Relaxed structures from a DFT study of an N vacancy near the interface of pseudomorphic Al0.25Ga0.75N on GaN(0001)

They can include metastable forms and reference structures, such as a clean host or a free molecule. Learned potentials proposed many of the starting structures, and made any amorphous part.

A periodic cell (Al20Ga140N159, charge -2, net moment 1 μB), relaxed in r2SCAN:
319
Lattice="12.7344 0 0 0 11.0283 0 0 0 25.7721" pbc="T T T"
N 0.004 1.842 0.702
N 3.187 1.838 0.661
N 6.371 1.842 0.708
N 9.556 1.842 0.653
N 1.594 4.596 0.703
N 4.782 4.597 0.711
N 7.963 4.596 0.704
N 11.148 4.597 0.702
N 0.001 7.355 0.66
N 3.188 7.357 0.711
N 6.372 7.355 0.665
N 9.556 7.356 0.703
N 1.597 10.111 0.705
N 4.778 10.111 0.71
N 7.965 10.111 0.707
N 11.144 10.112 0.703
Ga 1.599 0.924 1.33
Ga 4.774 0.925 1.333
Ga 7.97 0.925 1.329
Ga 11.141 0.925 1.327
Ga 0.004 3.678 1.338
Ga 3.186 3.672 1.329
Ga 6.373 3.679 1.344
Ga 9.556 3.672 1.328
Ga 1.589 6.438 1.328
Ga 4.784 6.439 1.334
Ga 7.959 6.438 1.33
Ga 11.151 6.437 1.329
Ga 0.002 9.187 1.328
Ga 3.186 9.194 1.344
Ga 6.371 9.187 1.334
Ga 9.556 9.192 1.34
N 1.595 0.921 3.288
N 4.775 0.922 3.289
N 7.963 0.922 3.287
N 11.142 0.922 3.285
N 0.001 3.677 3.293
N 3.185 3.675 3.287
N 6.369 3.677 3.296
N 9.553 3.675 3.286
N 1.591 6.435 3.287
N 4.779 6.436 3.291
N 7.959 6.435 3.287
N 11.146 6.435 3.287
N 0.001 9.189 3.286
N 3.184 9.192 3.297
N 6.369 9.19 3.29
N 9.553 9.191 3.294
Ga 0.001 1.839 3.926
Ga 3.184 1.839 3.931
Ga 6.369 1.838 3.928
Ga 9.553 1.839 3.93
Ga 1.593 4.596 3.926
Ga 4.775 4.596 3.928
Ga 7.962 4.596 3.927
Ga 11.143 4.596 3.926
Ga 0.001 7.353 3.929
Ga 3.184 7.352 3.928
Ga 6.369 7.353 3.932
Ga 9.552 7.352 3.927
Ga 1.591 10.111 3.928
Ga 4.777 10.111 3.929
Ga 7.96 10.111 3.927
Ga 11.145 10.111 3.926
N 3.181 1.838 5.886
N 6.365 1.838 5.884
N 9.549 1.838 5.884
N 12.733 1.838 5.882
N 1.59 4.595 5.883
N 4.773 4.595 5.884
N 7.957 4.595 5.883
N 11.14 4.595 5.882
N 3.181 7.352 5.884
N 6.365 7.352 5.886
N 9.549 7.352 5.883
N 12.732 7.352 5.884
N 1.589 10.11 5.884
N 4.773 10.11 5.885
N 7.957 10.11 5.883
N 11.141 10.11 5.882
Ga 1.589 0.919 6.524
Ga 4.773 0.919 6.524
Ga 7.956 0.919 6.523
Ga 11.141 0.919 6.522
Ga 3.181 3.676 6.524
Ga 6.364 3.676 6.524
Ga 9.549 3.677 6.523
Ga 12.732 3.676 6.523
Ga 1.59 6.433 6.523
Ga 4.772 6.433 6.525
Ga 7.957 6.433 6.523
Ga 11.14 6.433 6.523
Ga 3.181 9.19 6.524
Ga 6.365 9.191 6.524
Ga 9.549 9.19 6.522
Ga 12.732 9.19 6.523
N 1.588 0.918 8.479
N 4.77 0.918 8.479
N 7.954 0.918 8.477
N 11.139 0.917 8.477
N 3.179 3.675 8.479
N 6.362 3.675 8.481
N 9.546 3.675 8.477
N 12.73 3.675 8.48
N 1.588 6.431 8.478
N 4.77 6.431 8.48
N 7.955 6.432 8.478
N 11.139 6.432 8.478
N 3.179 9.188 8.482
N 6.363 9.189 8.478
N 9.547 9.189 8.479
N 12.731 9.188 8.478
Ga 3.179 1.838 9.12
Ga 6.362 1.836 9.119
Ga 9.546 1.836 9.115
Ga 12.73 1.835 9.119
Ga 1.588 4.594 9.12
Ga 4.768 4.594 9.122
Ga 7.955 4.594 9.118
Ga 11.137 4.594 9.119
Ga 3.178 7.348 9.122
Ga 9.547 7.35 9.118
Ga 12.731 7.35 9.118
Ga 6.362 7.351 9.116
Ga 1.586 10.109 9.12
Ga 4.772 10.109 9.12
Ga 7.954 10.109 9.118
Ga 11.14 10.108 9.118
N 3.175 1.839 11.073
N 6.359 1.833 11.075
N 9.543 1.835 11.066
N 12.727 1.833 11.074
N 1.585 4.593 11.075
N 4.761 4.593 11.079
N 7.952 4.594 11.073
N 11.132 4.594 11.073
N 3.173 7.345 11.079
N 9.543 7.347 11.073
N 12.73 7.348 11.071
N 6.358 7.35 11.069
N 1.583 10.108 11.075
N 4.769 10.108 11.075
N 7.949 10.109 11.073
N 11.139 10.108 11.073
Ga 1.585 0.918 11.719
Ga 4.765 0.918 11.718
Ga 7.953 0.918 11.715
Ga 11.134 0.917 11.716
Ga 3.17 3.674 11.728
Ga 6.357 3.674 11.706
Ga 9.542 3.672 11.714
Ga 12.726 3.673 11.708
Ga 1.582 6.425 11.727
Ga 4.769 6.431 11.719
Ga 7.949 6.432 11.715
Ga 11.137 6.431 11.716
Ga 3.176 9.186 11.707
Ga 6.36 9.186 11.716
Ga 9.544 9.188 11.704
Ga 12.728 9.185 11.716
N 9.543 9.189 13.648
N 1.615 0.934 13.676
N 4.734 0.935 13.676
N 7.981 0.935 13.673
N 11.102 0.933 13.672
N 3.162 3.641 13.69
N 9.538 3.636 13.67
N 6.353 3.674 13.652
N 12.72 3.67 13.65
N 1.55 6.434 13.689
N 4.798 6.448 13.676
N 7.918 6.449 13.672
N 11.166 6.449 13.672
N 12.727 9.149 13.673
N 3.175 9.183 13.652
N 6.359 9.152 13.674
Al 3.173 1.836 14.287
Ga 6.358 1.837 14.295
Al 9.543 1.836 14.281
Ga 12.724 1.838 14.303
Ga 1.558 4.578 14.338
Ga 4.761 4.592 14.301
Ga 7.949 4.592 14.294
Ga 11.133 4.59 14.297
Ga 3.172 7.344 14.3
Al 6.358 7.349 14.281
Al 12.726 7.347 14.285
Ga 9.543 7.35 14.291
Ga 1.584 10.105 14.295
Ga 4.766 10.106 14.295
Ga 7.952 10.107 14.293
Ga 11.136 10.106 14.295
N 3.178 1.837 16.174
N 9.543 1.836 16.168
N 6.359 1.874 16.248
N 7.912 4.578 16.244
N 11.151 4.579 16.242
N 12.729 7.348 16.171
N 6.357 7.352 16.172
N 9.537 7.39 16.241
N 1.619 10.082 16.244
N 4.737 10.089 16.248
N 7.982 10.092 16.246
N 11.105 10.084 16.246
N 12.724 1.863 16.252
N 1.506 4.548 16.313
N 4.788 4.575 16.252
N 3.172 7.377 16.251
Ga 1.596 0.914 16.86
Ga 4.761 0.923 16.858
Ga 7.961 0.925 16.855
Ga 11.127 0.917 16.868
Ga 3.163 3.664 16.881
Al 6.355 3.678 16.853
Ga 9.537 3.667 16.865
Ga 1.57 6.425 16.881
Ga 4.773 6.433 16.859
Ga 7.945 6.436 16.853
Ga 11.139 6.441 16.856
Al 3.177 9.181 16.853
Ga 6.362 9.183 16.854
Al 9.544 9.19 16.851
Ga 12.729 9.177 16.857
Al 12.659 3.643 16.983
N 6.369 3.683 18.74
N 3.198 9.184 18.74
N 9.54 9.197 18.738
N 1.667 0.897 18.8
N 4.753 0.941 18.811
N 7.992 0.944 18.808
N 11.103 0.919 18.811
N 3.207 3.642 18.821
N 9.533 3.643 18.808
N 1.575 6.47 18.821
N 4.817 6.455 18.812
N 7.92 6.458 18.807
N 11.158 6.507 18.798
N 0.004 9.151 18.809
N 6.369 9.156 18.81
Ga 0.045 1.958 19.308
Ga 11.276 4.568 19.295
Al 3.185 1.844 19.408
Al 9.565 1.846 19.4
Ga 6.373 1.855 19.409
Ga 1.492 4.536 19.418
Ga 4.782 4.596 19.416
Ga 7.961 4.597 19.41
Al 0.005 7.347 19.407
Ga 3.189 7.354 19.416
Al 6.369 7.357 19.411
Ga 9.544 7.366 19.409
Ga 1.604 10.095 19.41
Ga 4.771 10.112 19.41
Ga 7.967 10.116 19.409
Ga 11.141 10.106 19.408
N 3.195 1.843 21.301
N 9.556 1.84 21.292
N 0.009 1.89 21.332
N 11.199 4.572 21.322
N 0.01 7.357 21.299
N 6.374 7.358 21.301
N 6.375 1.882 21.371
N 1.588 4.591 21.411
N 4.824 4.583 21.376
N 7.935 4.583 21.371
N 3.197 7.399 21.376
N 9.555 7.394 21.37
N 1.631 10.091 21.371
N 4.75 10.096 21.371
N 7.997 10.095 21.37
N 11.116 10.09 21.369
Ga 1.596 0.934 21.944
Ga 11.155 0.934 21.938
Al 0.017 3.683 21.95
Ga 9.576 3.678 21.936
Ga 11.16 6.425 21.94
Ga 4.776 0.928 21.968
Ga 7.976 0.929 21.965
Ga 3.198 3.675 21.971
Al 6.38 3.682 21.971
Ga 1.597 6.444 21.97
Ga 4.789 6.441 21.974
Ga 7.96 6.441 21.969
Ga 0.005 9.184 21.966
Al 3.191 9.197 21.972
Ga 6.373 9.188 21.969
Al 9.558 9.193 21.968
N 1.632 0.944 23.915
N 4.748 0.942 23.928
N 8.001 0.943 23.925
N 11.116 0.944 23.91
N 3.197 3.636 23.934
N 9.561 3.641 23.909
N 0.005 3.679 23.855
N 6.376 3.679 23.865
N 1.564 6.463 23.934
N 4.817 6.458 23.933
N 7.929 6.457 23.928
N 11.184 6.453 23.911
N 0.005 9.153 23.926
N 3.191 9.196 23.866
N 6.373 9.153 23.929
N 9.556 9.194 23.862
Ga 0.005 1.847 24.515
Al 3.188 1.84 24.532
Ga 6.374 1.846 24.526
Al 9.561 1.844 24.521
Ga 1.594 4.596 24.515
Ga 4.787 4.596 24.529
Ga 7.968 4.594 24.519
Ga 11.154 4.595 24.516
Al 0.003 7.355 24.53
Ga 3.189 7.361 24.529
Al 6.374 7.355 24.538
Ga 9.561 7.357 24.519
Ga 1.599 10.114 24.52
Ga 4.778 10.111 24.528
Ga 7.97 10.111 24.525
Ga 11.145 10.115 24.517

A periodic cell (Al20Ga140N159, charge -1), relaxed in r2SCAN:
319
Lattice="12.7344 0 0 0 11.0283 0 0 0 25.7721" pbc="T T T"
N 0.008 1.834 0.711
N 3.194 1.83 0.677
N 6.375 1.835 0.714
N 9.557 1.837 0.662
N 1.598 4.588 0.711
N 4.787 4.589 0.718
N 7.967 4.589 0.705
N 11.15 4.59 0.709
N 0.003 7.345 0.662
N 3.191 7.348 0.717
N 6.375 7.347 0.668
N 9.559 7.348 0.703
N 1.6 10.099 0.718
N 4.781 10.102 0.716
N 7.968 10.104 0.711
N 11.147 10.102 0.713
Ga 1.602 0.915 1.333
Ga 4.78 0.916 1.337
Ga 7.973 0.918 1.331
Ga 11.144 0.918 1.327
Ga 0.006 3.671 1.339
Ga 3.19 3.666 1.333
Ga 6.378 3.672 1.344
Ga 9.558 3.667 1.331
Ga 1.591 6.43 1.329
Ga 4.788 6.431 1.335
Ga 7.963 6.43 1.327
Ga 11.152 6.43 1.33
Ga 0.004 9.176 1.332
Ga 3.19 9.184 1.348
Ga 6.375 9.18 1.333
Ga 9.557 9.183 1.341
N 1.595 0.918 3.293
N 4.777 0.918 3.296
N 7.963 0.918 3.291
N 11.142 0.918 3.289
N 0.001 3.674 3.297
N 3.186 3.672 3.293
N 6.37 3.674 3.3
N 9.552 3.672 3.291
N 1.591 6.433 3.291
N 4.779 6.433 3.294
N 7.959 6.432 3.289
N 11.146 6.432 3.291
N 0.001 9.185 3.292
N 3.186 9.188 3.303
N 6.369 9.186 3.293
N 9.552 9.188 3.297
Ga 0.001 1.836 3.925
Ga 3.185 1.836 3.931
Ga 6.37 1.836 3.928
Ga 9.553 1.837 3.929
Ga 1.593 4.594 3.926
Ga 4.776 4.594 3.927
Ga 7.962 4.595 3.926
Ga 11.144 4.594 3.925
Ga 3.184 7.349 3.928
Ga 9.552 7.35 3.926
Ga 0.001 7.35 3.93
Ga 6.369 7.35 3.93
Ga 1.592 10.108 3.928
Ga 4.778 10.108 3.93
Ga 7.96 10.108 3.926
Ga 11.145 10.108 3.924
N 3.18 1.84 5.887
N 6.363 1.839 5.885
N 9.547 1.84 5.885
N 12.732 1.84 5.883
N 1.589 4.597 5.884
N 4.771 4.597 5.885
N 7.955 4.597 5.884
N 11.139 4.597 5.883
N 3.18 7.354 5.885
N 6.363 7.354 5.886
N 9.547 7.354 5.883
N 12.731 7.354 5.886
N 1.589 10.111 5.885
N 4.772 10.111 5.887
N 7.955 10.111 5.883
N 11.14 10.111 5.882
Ga 1.588 0.921 6.523
Ga 4.771 0.921 6.524
Ga 7.954 0.921 6.521
Ga 11.14 0.921 6.52
Ga 3.179 3.678 6.523
Ga 6.362 3.678 6.521
Ga 9.547 3.679 6.52
Ga 12.73 3.678 6.521
Ga 1.588 6.435 6.521
Ga 4.77 6.435 6.523
Ga 7.955 6.436 6.52
Ga 11.138 6.436 6.521
Ga 3.179 9.192 6.524
Ga 6.363 9.193 6.523
Ga 9.547 9.194 6.52
Ga 12.731 9.194 6.522
N 1.584 0.924 8.478
N 4.765 0.924 8.479
N 7.949 0.924 8.474
N 11.136 0.924 8.473
N 3.174 3.68 8.477
N 6.355 3.681 8.477
N 9.541 3.681 8.474
N 12.725 3.681 8.477
N 1.584 6.438 8.475
N 4.765 6.438 8.477
N 7.949 6.44 8.472
N 11.134 6.441 8.474
N 3.174 9.195 8.481
N 6.358 9.196 8.476
N 9.543 9.199 8.476
N 12.727 9.198 8.476
Ga 3.173 1.844 9.121
Ga 6.357 1.842 9.117
Ga 9.543 1.841 9.111
Ga 12.726 1.842 9.117
Ga 1.583 4.601 9.117
Ga 4.762 4.601 9.119
Ga 7.948 4.602 9.111
Ga 11.132 4.602 9.113
Ga 3.173 7.356 9.12
Ga 6.356 7.358 9.114
Ga 9.54 7.36 9.111
Ga 12.728 7.36 9.112
Ga 1.582 10.117 9.122
Ga 4.767 10.115 9.12
Ga 7.949 10.116 9.117
Ga 11.136 10.117 9.118
N 3.168 1.847 11.073
N 6.353 1.843 11.07
N 9.54 1.84 11.059
N 12.722 1.845 11.069
N 1.579 4.605 11.069
N 4.753 4.604 11.073
N 7.94 4.607 11.061
N 11.124 4.608 11.066
N 3.167 7.357 11.074
N 6.35 7.361 11.064
N 9.533 7.365 11.062
N 12.727 7.364 11.06
N 1.578 10.123 11.077
N 4.763 10.118 11.073
N 7.942 10.12 11.069
N 11.135 10.123 11.071
Ga 1.576 0.932 11.727
Ga 4.759 0.928 11.718
Ga 7.947 0.929 11.714
Ga 11.133 0.932 11.721
Ga 3.163 3.684 11.725
Ga 6.348 3.684 11.701
Ga 9.527 3.679 11.696
Ga 12.719 3.685 11.7
Ga 1.575 6.438 11.721
Ga 4.76 6.442 11.717
Ga 7.942 6.445 11.708
Ga 11.13 6.454 11.697
Ga 3.169 9.197 11.71
Ga 6.354 9.197 11.716
Ga 9.539 9.205 11.703
Ga 12.722 9.199 11.719
N 9.512 3.643 13.64
N 6.34 3.685 13.642
N 12.705 3.693 13.639
N 11.154 6.487 13.642
N 9.539 9.215 13.645
N 4.727 0.944 13.674
N 7.975 0.948 13.669
N 1.598 0.954 13.686
N 11.106 0.957 13.679
N 3.151 3.652 13.684
N 1.54 6.45 13.678
N 4.785 6.461 13.672
N 7.909 6.466 13.661
N 3.165 9.194 13.654
N 6.352 9.165 13.671
N 12.72 9.168 13.674
Ga 11.095 4.625 14.233
Al 3.167 1.847 14.289
Ga 6.352 1.848 14.294
Al 9.538 1.85 14.278
Ga 12.717 1.875 14.329
Ga 1.55 4.595 14.326
Ga 4.751 4.603 14.296
Ga 7.933 4.607 14.281
Ga 3.158 7.353 14.306
Al 6.348 7.362 14.279
Ga 9.531 7.375 14.284
Al 12.719 7.364 14.28
Ga 1.576 10.121 14.302
Ga 4.757 10.114 14.299
Ga 7.945 10.123 14.295
Ga 11.133 10.131 14.305
N 11.07 4.641 16.143
N 3.178 1.839 16.172
N 9.548 1.848 16.166
N 6.357 1.881 16.246
N 4.777 4.582 16.242
N 7.886 4.597 16.227
N 6.344 7.362 16.168
N 9.519 7.429 16.231
N 12.724 7.36 16.168
N 1.613 10.101 16.248
N 7.976 10.108 16.245
N 12.725 1.941 16.298
N 1.496 4.558 16.294
N 3.153 7.375 16.258
N 4.728 10.088 16.251
N 11.112 10.123 16.26
Al 6.343 3.685 16.85
Ga 9.507 3.687 16.835
Ga 7.937 6.453 16.847
Ga 11.114 6.474 16.837
Ga 1.591 0.936 16.874
Ga 4.762 0.922 16.86
Ga 7.965 0.939 16.857
Ga 11.149 0.963 16.896
Ga 3.157 3.666 16.871
Al 12.573 3.774 16.913
Ga 1.552 6.411 16.896
Ga 4.763 6.437 16.859
Al 3.167 9.18 16.859
Ga 6.359 9.189 16.856
Al 9.546 9.223 16.855
Ga 12.729 9.187 16.863
N 6.379 3.675 18.736
N 3.192 9.124 18.747
N 9.57 9.24 18.742
N 1.711 0.856 18.805
N 4.784 0.907 18.813
N 8.026 0.945 18.809
N 11.218 1.027 18.844
N 3.273 3.598 18.802
N 9.494 3.642 18.779
N 1.524 6.317 18.845
N 4.813 6.44 18.812
N 7.921 6.47 18.8
N 11.136 6.521 18.78
N 0.017 9.132 18.815
N 6.381 9.149 18.809
Ga 11.245 4.548 19.141
Al 3.228 1.807 19.413
Ga 6.396 1.845 19.409
Al 9.598 1.864 19.404
Ga 4.803 4.582 19.417
Ga 7.958 4.604 19.407
Ga 3.154 7.279 19.418
Al 12.728 7.311 19.406
Al 6.365 7.351 19.411
Ga 9.548 7.39 19.406
Ga 1.618 10.065 19.419
Ga 4.771 10.075 19.413
Ga 7.976 10.12 19.413
Ga 11.183 10.154 19.412
Ga 0.233 2.005 19.473
Ga 1.541 4.3 19.468
N 3.209 1.821 21.31
N 9.571 1.83 21.297
N 11.227 4.548 21.262
N 0.014 7.341 21.299
N 6.376 7.346 21.302
N 0.027 1.84 21.44
N 6.387 1.869 21.371
N 1.597 4.566 21.436
N 4.832 4.565 21.38
N 7.945 4.575 21.368
N 3.196 7.372 21.376
N 9.559 7.385 21.367
N 1.642 10.068 21.381
N 4.754 10.075 21.375
N 8.004 10.086 21.374
N 11.124 10.082 21.37
Ga 9.601 3.676 21.917
Ga 11.164 6.394 21.916
Ga 1.625 0.898 21.99
Ga 4.792 0.909 21.972
Ga 7.989 0.923 21.967
Ga 11.156 0.912 21.969
Al 0.02 3.661 21.965
Ga 3.212 3.652 21.989
Al 6.393 3.669 21.973
Ga 1.597 6.42 21.97
Ga 4.793 6.424 21.974
Ga 7.966 6.431 21.965
Ga 0.01 9.167 21.968
Al 3.197 9.17 21.974
Ga 6.382 9.175 21.971
Al 9.567 9.182 21.966
N 4.758 0.928 23.935
N 8.007 0.933 23.93
N 11.115 0.928 23.938
N 3.204 3.622 23.949
N 9.57 3.633 23.902
N 0.007 3.67 23.872
N 6.383 3.667 23.869
N 1.567 6.449 23.939
N 4.822 6.445 23.936
N 7.934 6.447 23.928
N 11.187 6.438 23.901
N 0.009 9.14 23.932
N 6.38 9.142 23.933
N 3.198 9.178 23.872
N 9.562 9.183 23.864
N 1.648 0.924 23.95
Ga 0.011 1.833 24.519
Al 3.201 1.826 24.549
Ga 6.382 1.834 24.528
Al 9.565 1.838 24.527
Ga 1.599 4.584 24.52
Ga 4.796 4.585 24.534
Ga 7.977 4.584 24.514
Ga 11.157 4.587 24.52
Al 0.004 7.34 24.527
Ga 3.192 7.345 24.532
Al 6.379 7.344 24.538
Ga 9.567 7.345 24.512
Ga 1.606 10.092 24.532
Ga 4.784 10.097 24.53
Ga 7.976 10.101 24.525
Ga 11.149 10.1 24.527

A periodic cell (Al20Ga140N159, net moment 1 μB), relaxed in r2SCAN:
319
Lattice="12.7344 0 0 0 11.0283 0 0 0 25.7721" pbc="T T T"
N 0.003 1.838 0.711
N 3.187 1.835 0.67
N 6.37 1.838 0.713
N 9.554 1.839 0.663
N 1.593 4.592 0.712
N 4.78 4.592 0.714
N 7.961 4.592 0.708
N 11.146 4.593 0.711
N 0 7.349 0.663
N 3.185 7.352 0.713
N 6.37 7.351 0.667
N 9.554 7.352 0.707
N 1.595 10.105 0.714
N 4.776 10.106 0.713
N 7.963 10.107 0.711
N 11.143 10.107 0.712
Ga 1.599 0.92 1.337
Ga 4.773 0.92 1.339
Ga 7.968 0.921 1.335
Ga 11.139 0.921 1.335
Ga 0.002 3.674 1.347
Ga 3.186 3.668 1.337
Ga 6.371 3.675 1.348
Ga 9.553 3.669 1.336
Ga 1.587 6.434 1.336
Ga 4.782 6.435 1.338
Ga 7.957 6.434 1.334
Ga 11.149 6.435 1.336
Ga 0.001 9.181 1.336
Ga 3.185 9.188 1.35
Ga 6.37 9.183 1.337
Ga 9.553 9.188 1.347
N 1.593 0.92 3.294
N 4.774 0.92 3.295
N 7.961 0.92 3.292
N 11.14 0.92 3.292
N -0.001 3.676 3.3
N 3.183 3.674 3.294
N 6.367 3.676 3.3
N 9.55 3.674 3.293
N 1.589 6.434 3.293
N 4.777 6.434 3.294
N 7.957 6.434 3.292
N 11.144 6.434 3.293
N 0 9.187 3.293
N 3.183 9.19 3.302
N 6.367 9.188 3.293
N 9.55 9.19 3.299
Ga -0.001 1.837 3.93
Ga 3.183 1.838 3.934
Ga 6.367 1.837 3.93
Ga 9.551 1.838 3.933
Ga 1.592 4.596 3.93
Ga 4.774 4.595 3.93
Ga 7.96 4.596 3.93
Ga 11.141 4.596 3.93
Ga -0.001 7.352 3.934
Ga 3.183 7.351 3.931
Ga 6.367 7.352 3.933
Ga 9.55 7.351 3.93
Ga 1.59 10.11 3.931
Ga 4.776 10.109 3.932
Ga 7.958 10.11 3.929
Ga 11.143 10.11 3.929
N 3.181 1.839 5.889
N 6.364 1.839 5.887
N 9.549 1.839 5.888
N 12.732 1.839 5.887
N 1.589 4.596 5.887
N 4.772 4.596 5.887
N 7.957 4.597 5.886
N 11.14 4.597 5.887
N 3.181 7.353 5.887
N 6.364 7.354 5.888
N 9.548 7.354 5.886
N 12.732 7.354 5.889
N 1.589 10.111 5.887
N 4.773 10.111 5.888
N 7.956 10.111 5.886
N 11.141 10.111 5.886
Ga 1.589 0.92 6.524
Ga 4.773 0.92 6.524
Ga 7.956 0.92 6.523
Ga 11.14 0.92 6.523
Ga 3.18 3.678 6.524
Ga 6.364 3.678 6.523
Ga 9.548 3.678 6.523
Ga 12.731 3.678 6.523
Ga 1.589 6.434 6.524
Ga 4.772 6.434 6.524
Ga 7.956 6.435 6.522
Ga 11.139 6.435 6.523
Ga 3.18 9.191 6.524
Ga 6.364 9.192 6.523
Ga 9.548 9.192 6.522
Ga 12.732 9.193 6.524
N 1.587 0.922 8.48
N 4.77 0.922 8.48
N 7.954 0.922 8.478
N 11.139 0.922 8.478
N 3.178 3.679 8.48
N 6.361 3.679 8.48
N 9.545 3.679 8.479
N 12.729 3.679 8.482
N 1.587 6.435 8.479
N 4.769 6.436 8.479
N 7.954 6.437 8.477
N 11.138 6.437 8.479
N 3.178 9.193 8.482
N 6.362 9.194 8.478
N 9.546 9.195 8.48
N 12.73 9.194 8.479
Ga 3.178 1.841 9.117
Ga 6.362 1.839 9.116
Ga 9.546 1.84 9.112
Ga 12.73 1.84 9.117
Ga 1.588 4.598 9.117
Ga 4.768 4.598 9.117
Ga 7.954 4.599 9.113
Ga 11.136 4.599 9.115
Ga 3.178 7.353 9.118
Ga 6.361 7.355 9.113
Ga 9.545 7.355 9.114
Ga 12.731 7.356 9.113
Ga 1.586 10.113 9.119
Ga 4.771 10.112 9.117
Ga 7.953 10.113 9.116
Ga 11.139 10.114 9.117
N 3.176 1.842 11.072
N 6.36 1.839 11.072
N 9.546 1.84 11.066
N 12.728 1.84 11.074
N 1.586 4.6 11.074
N 4.763 4.6 11.074
N 7.951 4.601 11.069
N 11.132 4.602 11.073
N 3.175 7.353 11.075
N 6.359 7.356 11.066
N 9.542 7.357 11.069
N 12.73 7.358 11.067
N 1.584 10.116 11.076
N 4.77 10.114 11.073
N 7.95 10.115 11.072
N 11.14 10.117 11.074
Ga 1.585 0.925 11.717
Ga 4.768 0.923 11.712
Ga 7.954 0.924 11.711
Ga 11.136 0.925 11.714
Ga 3.174 3.679 11.716
Ga 6.358 3.68 11.698
Ga 9.539 3.677 11.703
Ga 12.726 3.681 11.699
Ga 1.583 6.436 11.715
Ga 4.769 6.438 11.712
Ga 7.95 6.439 11.708
Ga 11.136 6.444 11.704
Ga 3.177 9.193 11.703
Ga 6.361 9.192 11.711
Ga 9.545 9.197 11.7
Ga 12.728 9.194 11.713
N 6.354 3.68 13.645
N 9.546 9.202 13.647
N 1.611 0.945 13.681
N 4.737 0.939 13.672
N 7.984 0.942 13.67
N 11.11 0.947 13.678
N 3.168 3.646 13.68
N 9.533 3.642 13.66
N 12.72 3.684 13.65
N 1.551 6.449 13.678
N 4.796 6.456 13.672
N 7.919 6.458 13.667
N 11.164 6.467 13.661
N 3.175 9.191 13.651
N 6.36 9.159 13.671
N 12.727 9.16 13.674
Al 3.178 1.841 14.279
Ga 6.361 1.842 14.288
Al 9.544 1.843 14.275
Ga 12.727 1.853 14.3
Ga 1.574 4.595 14.299
Ga 4.765 4.599 14.289
Ga 7.945 4.602 14.282
Ga 11.118 4.61 14.258
Ga 3.173 7.353 14.294
Al 6.358 7.357 14.275
Ga 9.54 7.364 14.284
Al 12.726 7.358 14.276
Ga 1.585 10.113 14.292
Ga 4.767 10.111 14.291
Ga 7.952 10.116 14.289
Ga 11.138 10.118 14.294
N 3.184 1.836 16.169
N 9.551 1.843 16.168
N 6.364 1.876 16.244
N 4.793 4.578 16.242
N 7.909 4.587 16.235
N 11.128 4.606 16.207
N 6.356 7.356 16.168
N 9.536 7.408 16.238
N 12.73 7.355 16.169
N 1.619 10.095 16.245
N 4.737 10.087 16.247
N 7.984 10.099 16.244
N 12.733 1.908 16.281
N 1.528 4.564 16.279
N 3.167 7.378 16.252
N 11.114 10.109 16.253
Al 6.357 3.679 16.845
Ga 9.523 3.675 16.841
Al 12.663 3.718 16.831
Ga 7.944 6.446 16.846
Ga 11.13 6.462 16.842
Al 3.177 9.182 16.85
Al 9.549 9.208 16.848
Ga 1.604 0.924 16.857
Ga 4.77 0.919 16.852
Ga 7.965 0.929 16.851
Ga 11.139 0.94 16.87
Ga 3.179 3.661 16.856
Ga 1.569 6.428 16.87
Ga 4.774 6.436 16.852
Ga -0.001 9.186 16.854
Ga 6.364 9.185 16.85
N 6.373 3.674 18.734
N 3.184 9.151 18.74
N 9.566 9.221 18.738
N 1.673 0.897 18.801
N 4.766 0.919 18.807
N 8.015 0.942 18.805
N 11.179 1 18.823
N 3.228 3.612 18.8
N 9.523 3.641 18.791
N 1.531 6.363 18.823
N 4.809 6.444 18.807
N 7.924 6.463 18.802
N 11.155 6.487 18.791
N 0.01 9.14 18.808
N 6.375 9.15 18.805
Ga 11.185 4.578 19.295
Al 3.212 1.818 19.411
Ga 6.385 1.843 19.41
Ga 0.125 1.935 19.43
Al 9.576 1.852 19.409
Ga 1.556 4.436 19.428
Ga 4.794 4.588 19.415
Ga 7.951 4.602 19.41
Ga 3.168 7.311 19.415
Al 12.73 7.331 19.41
Al 6.365 7.353 19.41
Ga 9.545 7.38 19.41
Ga 1.608 10.081 19.416
Ga 4.771 10.086 19.412
Ga 7.971 10.114 19.412
Ga 11.166 10.133 19.412
N 3.197 1.829 21.3
N 9.561 1.836 21.296
N 11.199 4.564 21.307
N 0.005 7.348 21.297
N 6.369 7.349 21.299
N 0.015 1.868 21.39
N 6.377 1.873 21.367
N 1.57 4.566 21.389
N 4.817 4.57 21.372
N 7.934 4.577 21.366
N 3.186 7.379 21.369
N 9.554 7.39 21.366
N 1.632 10.081 21.373
N 4.747 10.081 21.369
N 7.997 10.089 21.369
N 11.118 10.09 21.366
Ga 9.57 3.672 21.948
Ga 11.154 6.422 21.948
Ga 1.614 0.912 21.98
Ga 4.781 0.914 21.973
Ga 7.976 0.923 21.971
Ga 11.145 0.921 21.969
Al 0.005 3.671 21.974
Ga 3.197 3.657 21.979
Al 6.378 3.672 21.974
Ga 1.587 6.428 21.97
Ga 4.786 6.431 21.975
Ga 7.957 6.436 21.971
Ga 0.004 9.177 21.973
Al 3.189 9.179 21.974
Ga 6.374 9.179 21.973
Al 9.558 9.19 21.971
N 1.634 0.934 23.934
N 4.747 0.934 23.93
N 8 0.938 23.928
N 11.113 0.936 23.928
N 3.19 3.63 23.934
N 9.559 3.636 23.913
N 0 3.675 23.867
N 6.373 3.673 23.866
N 1.56 6.449 23.929
N 4.814 6.45 23.931
N 11.18 6.446 23.912
N 7.928 6.452 23.928
N 0.003 9.146 23.929
N 6.372 9.147 23.93
N 3.188 9.184 23.867
N 9.556 9.188 23.863
Ga 0.004 1.84 24.529
Al 3.191 1.833 24.544
Ga 6.373 1.839 24.532
Al 9.557 1.839 24.534
Ga 1.591 4.589 24.53
Ga 4.785 4.589 24.534
Ga 7.963 4.59 24.525
Ga 11.149 4.591 24.53
Al 0.001 7.346 24.535
Al 6.371 7.35 24.541
Ga 3.186 7.351 24.533
Ga 9.557 7.353 24.524
Ga 1.6 10.101 24.533
Ga 4.776 10.102 24.533
Ga 7.968 10.105 24.53
Ga 11.143 10.105 24.531
